Relaxed structures from a DFT study of the Σ9 (221)[1-10] symmetric tilt grain boundary in diamond-cubic Si

They can include metastable forms and reference structures, such as a clean host or a free molecule. Learned potentials proposed many of the starting structures, and made any amorphous part.

One form of the boundary (Si68), relaxed in r2SCAN:
68
Lattice="3.8497 0 0 0 11.549 0 0 0 31.0026" pbc="T T T"
Si 0.962 6.089 0.19
Si 2.887 4.791 0.628
Si 2.887 9.303 1.155
Si 0.962 8.02 1.552
Si 0.962 0.983 2.079
Si 2.887 11.235 2.517
Si 2.887 4.142 2.908
Si 0.962 2.888 3.469
Si 0.962 7.388 3.798
Si 2.887 6.107 4.186
Si 2.887 10.582 4.792
Si 0.962 9.279 5.21
Si 0.962 2.234 5.772
Si 2.887 0.941 6.198
Si 2.887 5.448 6.405
Si 0.962 4.242 7.009
Si 0.962 8.535 7.452
Si 2.887 7.275 7.862
Si 2.887 0.155 8.423
Si 0.962 10.39 8.842
Si 0.962 4.616 9.367
Si 2.887 5.929 9.786
Si 2.887 1.5 10.347
Si 0.962 2.76 10.756
Si 0.962 10.017 11.2
Si 2.887 11.222 11.804
Si 2.887 6.715 12.01
Si 0.962 8.008 12.436
Si 0.962 3.504 12.999
Si 2.887 4.808 13.416
Si 2.887 0.332 14.023
Si 0.962 1.614 14.411
Si 0.962 8.662 14.739
Si 2.887 9.917 15.3
Si 2.887 5.46 15.691
Si 0.962 6.758 16.129
Si 0.962 2.246 16.656
Si 2.887 3.529 17.054
Si 2.887 10.566 17.58
Si 0.962 0.314 18.019
Si 0.962 7.407 18.409
Si 2.887 8.661 18.971
Si 2.887 4.161 19.299
Si 0.962 5.442 19.687
Si 0.962 0.967 20.294
Si 2.887 2.27 20.711
Si 2.887 9.315 21.274
Si 0.962 10.608 21.699
Si 0.962 6.101 21.906
Si 2.887 7.307 22.51
Si 2.887 3.014 22.953
Si 0.962 4.274 23.363
Si 0.962 11.394 23.924
Si 2.887 1.159 24.343
Si 2.887 6.933 24.868
Si 0.962 5.62 25.287
Si 0.962 10.049 25.848
Si 2.887 8.789 26.258
Si 2.887 1.532 26.701
Si 0.962 0.327 27.305
Si 0.962 4.834 27.512
Si 2.887 3.541 27.938
Si 2.887 8.045 28.5
Si 0.962 6.741 28.917
Si 0.962 11.217 29.524
Si 2.887 9.935 29.912
Si 2.887 2.887 30.241
Si 0.962 1.632 30.802

The boundary's supercell (Si204), relaxed in r2SCAN:
204
Lattice="11.549 0 0 0 11.549 0 0 0 31.0026" pbc="T T T"
Si 0.963 6.09 0.188
Si 4.813 6.089 0.188
Si 8.663 6.089 0.188
Si 2.888 4.793 0.625
Si 6.738 4.793 0.626
Si 10.588 4.793 0.625
Si 2.888 9.306 1.152
Si 6.738 9.306 1.152
Si 10.587 9.306 1.152
Si 0.963 8.023 1.549
Si 4.813 8.023 1.55
Si 8.663 8.023 1.549
Si 0.963 0.987 2.076
Si 4.813 0.986 2.076
Si 8.663 0.986 2.077
Si 2.888 11.239 2.514
Si 6.738 11.239 2.514
Si 10.587 11.239 2.514
Si 2.888 4.146 2.906
Si 6.738 4.146 2.906
Si 10.587 4.146 2.906
Si 0.963 2.892 3.467
Si 4.813 2.892 3.467
Si 8.662 2.892 3.467
Si 0.963 7.392 3.796
Si 4.813 7.393 3.796
Si 8.662 7.392 3.795
Si 2.888 6.112 4.183
Si 6.738 6.112 4.183
Si 10.587 6.112 4.183
Si 2.888 10.588 4.789
Si 6.738 10.588 4.789
Si 10.587 10.587 4.789
Si 0.963 9.285 5.206
Si 4.813 9.286 5.206
Si 8.662 9.285 5.206
Si 0.962 2.239 5.771
Si 4.812 2.24 5.771
Si 8.662 2.24 5.771
Si 2.888 0.947 6.196
Si 6.737 0.947 6.196
Si 10.587 0.947 6.196
Si 2.888 5.455 6.403
Si 6.738 5.455 6.403
Si 10.587 5.455 6.403
Si 0.963 4.25 7.005
Si 4.813 4.25 7.006
Si 8.662 4.25 7.006
Si 0.962 8.542 7.449
Si 4.812 8.542 7.449
Si 8.662 8.542 7.449
Si 2.887 7.284 7.86
Si 6.737 7.284 7.86
Si 10.586 7.284 7.86
Si 2.888 0.163 8.421
Si 6.737 0.162 8.421
Si 10.587 0.163 8.421
Si 0.963 10.399 8.839
Si 4.813 10.399 8.84
Si 8.662 10.399 8.84
Si 0.962 4.623 9.362
Si 4.812 4.622 9.363
Si 8.662 4.622 9.363
Si 2.887 5.935 9.782
Si 6.737 5.935 9.782
Si 10.587 5.935 9.782
Si 2.887 1.507 10.346
Si 6.737 1.507 10.345
Si 10.587 1.507 10.346
Si 0.962 2.766 10.754
Si 4.812 2.766 10.754
Si 8.662 2.766 10.754
Si 0.96 10.022 11.196
Si 4.81 10.021 11.197
Si 8.66 10.021 11.196
Si 2.885 11.226 11.801
Si 6.735 11.226 11.8
Si 10.584 11.226 11.8
Si 2.887 6.718 12.007
Si 6.737 6.718 12.007
Si 10.587 6.718 12.007
Si 0.962 8.011 12.431
Si 4.812 8.011 12.432
Si 8.662 8.011 12.432
Si 0.962 3.507 12.997
Si 4.811 3.507 12.998
Si 8.661 3.507 12.997
Si 2.886 4.81 13.414
Si 6.736 4.809 13.414
Si 10.586 4.809 13.413
Si 2.887 0.332 14.02
Si 6.737 0.332 14.02
Si 10.586 0.332 14.02
Si 0.962 1.613 14.407
Si 4.812 1.613 14.407
Si 8.661 1.614 14.408
Si 0.962 8.662 14.736
Si 4.812 8.662 14.736
Si 8.661 8.662 14.736
Si 2.887 9.916 15.297
Si 6.736 9.916 15.297
Si 10.586 9.916 15.297
Si 2.886 5.46 15.689
Si 6.736 5.459 15.69
Si 10.586 5.459 15.689
Si 0.961 6.756 16.126
Si 4.811 6.756 16.127
Si 8.661 6.756 16.127
Si 0.962 2.243 16.653
Si 4.811 2.243 16.653
Si 8.661 2.243 16.654
Si 2.886 3.526 17.051
Si 6.736 3.526 17.051
Si 10.586 3.526 17.051
Si 2.886 10.563 17.578
Si 6.736 10.563 17.578
Si 10.586 10.562 17.578
Si 0.961 0.31 18.015
Si 4.811 0.31 18.015
Si 8.661 0.31 18.015
Si 0.962 7.403 18.407
Si 4.811 7.403 18.408
Si 8.661 7.403 18.408
Si 2.887 8.657 18.968
Si 6.736 8.657 18.968
Si 10.586 8.657 18.968
Si 2.887 4.157 19.297
Si 6.736 4.156 19.297
Si 10.586 4.157 19.297
Si 0.962 5.437 19.684
Si 4.811 5.437 19.685
Si 8.661 5.437 19.685
Si 0.962 0.962 20.291
Si 4.811 0.961 20.291
Si 8.661 0.961 20.29
Si 2.887 2.264 20.707
Si 6.736 2.263 20.707
Si 10.586 2.264 20.707
Si 2.887 9.309 21.273
Si 6.737 9.309 21.272
Si 10.587 9.31 21.272
Si 0.962 10.602 21.697
Si 4.812 10.602 21.697
Si 8.661 10.602 21.697
Si 0.962 6.094 21.904
Si 4.811 6.094 21.904
Si 8.661 6.094 21.904
Si 2.887 7.299 22.507
Si 6.736 7.298 22.507
Si 10.586 7.299 22.507
Si 2.887 3.007 22.95
Si 6.737 3.007 22.95
Si 10.587 3.007 22.95
Si 0.963 4.265 23.361
Si 4.812 4.265 23.361
Si 8.662 4.265 23.361
Si 0.962 11.386 23.922
Si 4.812 11.387 23.922
Si 8.661 11.386 23.922
Si 10.586 1.15 24.341
Si 2.887 1.15 24.341
Si 6.736 1.15 24.341
Si 2.887 6.927 24.864
Si 6.737 6.927 24.864
Si 10.587 6.926 24.864
Si 0.962 5.614 25.283
Si 4.812 5.614 25.283
Si 8.662 5.614 25.283
Si 0.962 10.042 25.847
Si 4.812 10.042 25.847
Si 8.662 10.042 25.847
Si 2.887 8.783 26.255
Si 6.737 8.783 26.255
Si 10.587 8.783 26.255
Si 2.889 1.528 26.697
Si 6.739 1.528 26.698
Si 10.589 1.527 26.697
Si 0.965 0.323 27.302
Si 4.814 0.323 27.302
Si 8.664 0.323 27.302
Si 0.962 4.831 27.509
Si 4.812 4.831 27.509
Si 8.662 4.831 27.509
Si 2.887 3.538 27.933
Si 6.737 3.538 27.933
Si 10.587 3.538 27.933
Si 2.888 8.042 28.499
Si 6.738 8.042 28.499
Si 10.587 8.042 28.499
Si 0.963 6.74 28.915
Si 4.813 6.74 28.915
Si 8.663 6.739 28.915
Si 0.963 11.217 29.522
Si 4.812 11.216 29.522
Si 8.662 11.217 29.522
Si 2.888 9.935 29.909
Si 6.737 9.936 29.909
Si 10.587 9.936 29.909
Si 2.888 2.887 30.238
Si 6.737 2.887 30.238
Si 10.587 2.887 30.237
Si 0.963 1.633 30.798
Si 4.813 1.633 30.798
Si 8.662 1.633 30.799

The cleaved cell (Si68), relaxed in r2SCAN with forces of up to 0.16 eV/Å left:
68
Lattice="3.8497 0 0 0 11.549 0 0 0 44.0026" pbc="T T F"
Si 2.89 0.982 6.956
Si 2.89 7.874 7.006
Si 0.966 11.265 7.201
Si 0.966 9.04 7.655
Si 2.89 6.13 8.541
Si 0.966 4.89 8.73
Si 2.89 1.622 9.199
Si 0.966 2.837 9.743
Si 0.966 9.978 9.924
Si 2.89 11.215 10.513
Si 2.89 6.716 10.914
Si 0.966 8.043 11.33
Si 0.966 3.523 11.984
Si 2.89 4.828 12.347
Si 2.89 0.28 12.791
Si 0.966 1.55 13.272
Si 0.966 8.654 13.641
Si 2.89 9.917 14.162
Si 2.89 5.462 14.616
Si 0.966 6.756 15.04
Si 0.966 2.202 15.522
Si 2.89 3.492 15.926
Si 2.89 10.551 16.452
Si 0.966 0.291 16.907
Si 0.966 7.393 17.313
Si 2.89 8.65 17.857
Si 2.89 4.127 18.177
Si 0.966 5.413 18.569
Si 0.966 0.941 19.181
Si 2.89 2.242 19.598
Si 2.89 9.294 20.163
Si 0.966 10.584 20.589
Si 0.966 6.069 20.791
Si 2.89 7.277 21.395
Si 2.89 2.982 21.843
Si 0.966 4.242 22.249
Si 0.966 11.366 22.812
Si 2.89 1.127 23.238
Si 2.89 6.902 23.756
Si 0.966 5.588 24.172
Si 0.966 10.012 24.727
Si 2.89 8.759 25.151
Si 2.89 1.493 25.599
Si 0.966 0.279 26.191
Si 0.966 4.805 26.397
Si 2.89 3.512 26.825
Si 2.89 8.024 27.401
Si 0.966 6.718 27.797
Si 0.966 11.168 28.409
Si 2.89 9.901 28.847
Si 2.89 2.858 29.13
Si 0.966 1.588 29.658
Si 0.966 6.088 30.07
Si 2.89 4.794 30.491
Si 2.89 9.262 31.113
Si 0.966 7.969 31.501
Si 0.966 0.919 31.922
Si 2.89 11.223 32.487
Si 2.89 4.142 32.768
Si 0.966 2.862 33.204
Si 0.966 7.349 33.758
Si 2.89 6.086 34.138
Si 2.89 10.202 34.755
Si 2.89 0.832 35.37
Si 0.966 9.03 35.385
Si 0.966 2.143 35.456
Si 2.89 4.768 36.025
Si 0.966 3.904 37.046

The cleaved cell (Si68), relaxed in r2SCAN with forces of up to 0.13 eV/Å left:
68
Lattice="3.8497 0 0 0 11.549 0 0 0 44.0026" pbc="T T F"
Si 2.66 0.297 6.504
Si 0.722 10.867 7.501
Si 2.94 6.098 8.209
Si 1.022 4.851 8.498
Si 2.976 1.329 8.674
Si 1.041 2.64 9.122
Si 0.936 10.009 9.722
Si 2.867 11.204 10.323
Si 2.904 6.74 10.489
Si 0.972 8.014 10.963
Si 0.987 3.512 11.394
Si 2.905 4.815 11.876
Si 2.883 0.358 12.514
Si 0.959 1.643 12.883
Si 0.974 8.682 13.249
Si 2.895 9.939 13.802
Si 2.899 5.458 14.164
Si 0.972 6.76 14.619
Si 0.966 2.27 15.135
Si 2.891 3.544 15.552
Si 2.896 10.582 16.077
Si 0.97 0.333 16.507
Si 0.971 7.412 16.9
Si 2.895 8.669 17.463
Si 2.893 4.173 17.798
Si 0.968 5.454 18.188
Si 0.97 0.982 18.785
Si 2.894 2.282 19.211
Si 2.894 9.325 19.766
Si 0.969 10.619 20.194
Si 0.969 6.11 20.406
Si 2.893 7.316 21.006
Si 2.894 3.023 21.456
Si 0.969 4.283 21.865
Si 0.969 11.404 22.423
Si 2.894 1.165 22.849
Si 2.894 6.944 23.362
Si 0.969 5.634 23.785
Si 0.969 10.058 24.348
Si 2.894 8.798 24.753
Si 2.894 1.537 25.209
Si 0.969 0.331 25.815
Si 0.969 4.849 26.01
Si 2.894 3.557 26.43
Si 2.894 8.056 26.995
Si 0.969 6.757 27.42
Si 0.969 11.223 28.041
Si 2.894 9.932 28.421
Si 2.894 2.913 28.732
Si 0.969 1.664 29.289
Si 0.969 6.104 29.699
Si 2.894 4.811 30.135
Si 2.894 9.309 30.672
Si 0.969 8.02 31.087
Si 0.969 1.015 31.563
Si 2.894 11.269 31.979
Si 2.894 4.154 32.417
Si 0.97 2.919 32.995
Si 0.97 7.379 33.358
Si 2.895 6.083 33.748
Si 2.895 10.667 34.241
Si 0.97 9.402 34.623
Si 0.97 1.92 35.251
Si 2.895 0.754 35.915
Si 0.971 4.082 35.925
Si 2.896 5.383 36.017
Si 0.971 8.079 36.492
Si 2.896 7.219 37.498
